Relaxed structures: Fm-3m Co2MnSi(110) on Pm-3m TiIr3(110)

1 cell of Co2MnSi(110) on 1 of TiIr3(110), with [1-10] along [001]; the film is strained by −2.5% and −2.5% in the plane and +2.8% along its normal. The learned potential PET-MAD placed the film on the substrate, for up to three pairs of terminations. DFT then relaxed up to 6 Å on each side of the interface, with the rest of the substrate held and the rest of the film rigid, and the same atoms of each slab alone.

The interface (12 Co, 15 Ir, 6 Mn, 6 Si and 5 Ti atoms), relaxed in r2SCAN+rVV10:
44
Lattice="3.8408 0 0 0 5.4317 0 0 0 38.4" pbc="T T F"
Ir 0.002 5.429 7.127
Ti 0.002 2.717 7.176
Ir 1.921 1.354 8.308
Ir 1.922 4.074 8.305
Ti 3.839 0.001 9.728
Ir 0.001 2.715 9.701
Ir 1.921 1.36 11.066
Ir 1.921 4.071 11.068
Ir 0 0 12.426
Ti 0 2.716 12.426
Ir 1.92 1.358 13.784
Ir 1.92 4.074 13.784
Ir 0 2.716 15.14
Ti 0 0 15.167
Ir 1.921 1.374 16.485
Ir 1.921 4.058 16.485
Ir 0 0 17.852
Ti 3.84 2.716 17.889
Ir 1.92 1.333 19.146
Ir 1.921 4.098 19.146
Co 0.001 1.357 21.084
Co 0.001 4.074 21.084
Si 1.922 0 21.21
Mn 1.922 2.716 21.151
Mn 0.002 0 23.075
Co 1.922 1.373 23.137
Si 0.002 2.716 23.059
Co 1.922 4.058 23.137
Si 1.922 0 25.118
Co 0.002 1.35 25.091
Mn 1.922 2.715 25.121
Co 0.002 4.081 25.091
Mn 0.002 0 27.101
Co 1.922 1.358 27.101
Si 0.002 2.716 27.101
Co 1.922 4.073 27.101
Si 1.922 0 29.126
Co 0.002 1.358 29.126
Mn 1.922 2.716 29.126
Co 0.002 4.073 29.126
Mn 0.002 0 31.151
Co 1.922 1.358 31.151
Si 0.002 2.716 31.151
Co 1.922 4.073 31.151

The strained slab of Fm-3m Co2MnSi(110) alone (12 Co, 6 Mn and 6 Si atoms), relaxed in r2SCAN+rVV10:
24
Lattice="3.8408 0 0 0 5.4317 0 0 0 24" pbc="T T F"
Mn 1.929 2.713 6.926
Co 0.008 1.283 7.036
Co 0.008 4.142 7.036
Si 1.929 5.428 7.101
Co 1.929 1.38 9.023
Si 0.008 2.713 8.981
Co 1.929 4.046 9.023
Mn 0.008 5.428 9.035
Co 0.008 1.348 11.018
Mn 1.929 2.713 11.022
Co 0.008 4.077 11.018
Si 1.929 5.428 11.008
Co 1.929 1.355 13.013
Si 0.008 2.713 13.013
Co 1.929 4.071 13.013
Mn 0.008 5.428 13.013
Co 0.008 1.355 15.038
Mn 1.929 2.713 15.038
Co 0.008 4.071 15.038
Si 1.929 5.428 15.038
Co 1.929 1.355 17.063
Si 0.008 2.713 17.063
Co 1.929 4.071 17.063
Mn 0.008 5.428 17.063

The interface (12 Co, 15 Ir, 6 Mn, 6 Si and 5 Ti atoms), relaxed in r2SCAN+rVV10:
44
Lattice="3.8408 0 0 0 5.4317 0 0 0 38.4" pbc="T T F"
Ir 1.921 1.322 7.086
Ir 1.924 4.118 7.088
Ti 0.004 0.007 8.329
Ir 0.002 2.719 8.315
Ir 1.922 1.353 9.692
Ir 1.919 4.079 9.694
Ti 0 2.719 11.034
Ir 0.002 0 11.056
Ir 1.92 1.358 12.402
Ir 1.92 4.074 12.402
Ti 0 0 13.76
Ir 0 2.716 13.76
Ir 1.92 1.374 15.14
Ir 1.921 4.067 15.128
Ir 0 0.007 16.447
Ti 0 2.72 16.411
Ir 1.921 1.39 17.883
Ir 1.92 4.069 17.86
Ti 0 5.4 18.972
Ir 0 2.709 19.174
Co 1.921 5.105 20.913
Co 1.921 2.466 21.058
Mn 0 1.091 21.196
Si 0 3.835 21.261
Si 1.921 1.118 23.085
Mn 1.921 3.839 23.077
Co 0 2.458 23.158
Co 0 5.208 23.163
Mn 0 1.12 25.148
Co 1.921 2.488 25.114
Si 0 3.834 25.142
Co 1.921 5.185 25.116
Si 1.921 1.12 27.127
Co 0 2.478 27.127
Mn 1.921 3.836 27.127
Co 0 5.194 27.127
Mn 0 1.12 29.152
Co 1.921 2.478 29.152
Si 0 3.836 29.152
Co 1.921 5.194 29.152
Si 1.921 1.12 31.177
Co 0 2.478 31.177
Mn 1.921 3.836 31.177
Co 0 5.194 31.177
